Relaxed surfaces of AgC4N3 (Ima2)

Miller indices refer to the conventional cell with roughly a = 8.0 Å, b = 11.1 Å, c = 6.2 Å. A slab's termination, or an adsorbate's site, needn't be the most stable one. Unless it was free, the lattice is the bulk crystal's, which may come from another functional.

A (010) slab (10 Ag, 40 C and 30 N atoms), relaxed in r2SCAN+rVV10 with the first 32 atoms held:
80
Lattice="6.3588 0 0 0 7.8513 0 0 0 37.317" pbc="T T F"
N 4.913 1.963 13.893
C 5.926 5.888 14.342
C 0.778 5.888 15.035
Ag 3.225 1.963 15.175
C 1.373 4.674 15.371
C 1.373 7.103 15.371
N 1.836 0.28 15.651
N 1.836 3.646 15.651
N 5.016 0.28 16.844
N 5.016 3.646 16.844
C 4.553 4.674 17.124
C 4.553 7.103 17.124
Ag 0.046 1.963 17.32
C 3.957 5.888 17.46
C 2.747 5.888 18.154
N 1.733 1.963 18.602
N 1.733 5.888 18.715
C 2.747 1.963 19.163
C 3.957 1.963 19.857
Ag 0.046 5.888 19.997
C 4.553 0.749 20.193
C 4.553 3.177 20.193
N 5.016 4.206 20.473
N 5.016 7.571 20.473
N 1.836 4.206 21.666
N 1.836 7.571 21.666
C 1.373 0.749 21.946
C 1.373 3.177 21.946
Ag 3.225 5.888 22.142
C 0.778 1.963 22.282
C 5.926 1.963 22.975
N 4.913 5.888 23.424
N 5.113 0.236 7.374
N 5.113 3.689 7.374
C 4.567 4.685 7.611
C 4.567 7.092 7.611
Ag 6.321 1.963 7.937
C 3.919 5.888 7.889
C 2.665 5.888 8.499
N 1.835 1.963 8.874
N 1.624 5.888 9.01
C 2.806 1.963 9.506
C 3.971 1.963 10.275
Ag 0.03 5.888 10.418
C 4.542 0.744 10.644
C 4.542 3.182 10.644
N 4.977 4.218 10.941
N 4.977 7.559 10.941
N 1.807 4.219 12.009
N 1.807 7.558 12.009
C 1.366 0.744 12.295
C 1.366 3.181 12.295
Ag 3.227 5.888 12.492
C 0.78 1.963 12.639
C 5.931 1.963 13.339
N 4.902 5.888 13.8
N 4.902 1.963 23.517
C 5.931 5.888 23.978
C 0.78 5.888 24.678
Ag 3.227 1.963 24.825
C 1.366 4.67 25.022
C 1.366 7.107 25.022
N 1.807 0.293 25.309
N 1.807 3.633 25.309
N 4.977 0.293 26.376
N 4.977 3.633 26.376
C 4.542 4.67 26.673
C 4.542 7.107 26.673
Ag 0.03 1.963 26.899
C 3.971 5.888 27.042
C 2.806 5.888 27.811
N 1.624 1.963 28.307
N 1.835 5.888 28.443
C 2.665 1.963 28.818
C 3.919 1.963 29.428
Ag 6.321 5.888 29.38
C 4.567 0.759 29.706
C 4.567 3.166 29.706
N 5.113 4.162 29.943
N 5.113 7.615 29.943
